Relaxed surfaces of Mn3TeO6 (R-3)

Miller indices refer to the conventional cell with roughly a = 8.9 Å, c = 10.7 Å. A slab's termination, or an adsorbate's site, needn't be the most stable one. Unless it was free, the lattice is the bulk crystal's, which may come from another functional.

A (11-23) slab (24 Mn, 48 O and 8 Te atoms, net moment 0.3 μB), relaxed in r2SCAN+U with the first 33 atoms held:
80
Lattice="6.2506 0 0 0.0645 14.0342 0 0 0 25.148" pbc="T T F"
O 3.518 2.377 10.534
O 5.941 0.363 10.576
O 5.739 10.213 10.923
Mn 1.547 1.532 11.008
O 4.415 7.943 11.144
Mn 3.518 9.99 11.069
O 3.577 12.185 11.059
Mn 5.954 12.291 11.327
Te 6.251 8.438 11.487
Mn 0.297 4.585 11.648
O 1.836 8.933 11.831
O 2.674 4.691 11.916
Mn 2.732 6.886 11.905
Mn 4.639 1.31 11.967
O 0.512 6.663 12.052
O 2.668 0.465 12.441
O 0.245 2.479 12.399
O 1.285 12.088 12.707
Te 3.125 12.657 12.879
O 4.966 13.226 13.051
O 3.518 10.814 13.317
O 5.941 8.801 13.36
O 5.674 4.617 13.706
O 3.512 6.589 13.842
Mn 1.547 9.97 13.791
O 4.35 2.347 13.928
Mn 3.454 4.393 13.853
Mn 5.889 6.695 14.11
Te 6.186 2.842 14.271
Mn 0.297 13.022 14.431
O 1.771 3.337 14.614
Mn 2.668 1.29 14.689
O 2.674 13.129 14.7
O 1.279 8.864 7.424
Te 3.268 9.62 7.421
O 0.18 5.922 8.049
O 3.494 7.842 8.049
O 4.996 10.201 8.023
O 5.429 2.024 8.307
O 3.251 3.556 8.272
Mn 1.642 7.082 8.292
Mn 3.561 1.641 8.525
Mn 6.069 3.977 8.51
Te 6.135 0.107 8.608
O 4.189 13.844 8.552
Mn 0.48 10.185 8.738
O 1.841 0.769 9.033
O 2.507 10.461 9.011
Mn 4.898 6.793 9.17
O 0.58 12.206 9.309
Mn 2.66 12.694 9.297
O 2.656 6.024 9.6
O 0.369 8.076 9.677
O 1.207 3.618 10.031
Te 3.054 4.193 10.066
O 4.894 4.784 10.184
Mn 4.695 9.796 14.737
O 0.448 1.039 14.847
O 2.694 8.933 15.124
O 0.215 10.94 15.298
O 1.306 6.501 15.562
Te 3.138 7.138 15.629
O 4.99 7.647 15.753
O 3.503 5.279 16.052
O 5.611 2.911 16.167
Mn 5.3 0.974 16.316
O 5.546 13.154 16.381
O 3.531 0.851 16.593
Mn 3.431 12.798 16.588
O 4.366 10.416 16.8
Mn 1.763 4.786 16.905
Mn 0.179 7.307 17.245
Mn 2.631 9.663 17.236
Te 6.253 11.123 17.216
O 2.048 11.47 17.276
O 2.876 7.732 17.432
Mn 4.653 4.282 17.531
O 0.737 9.292 17.507
O 0.104 5.323 17.703
O 2.775 3.889 18.044
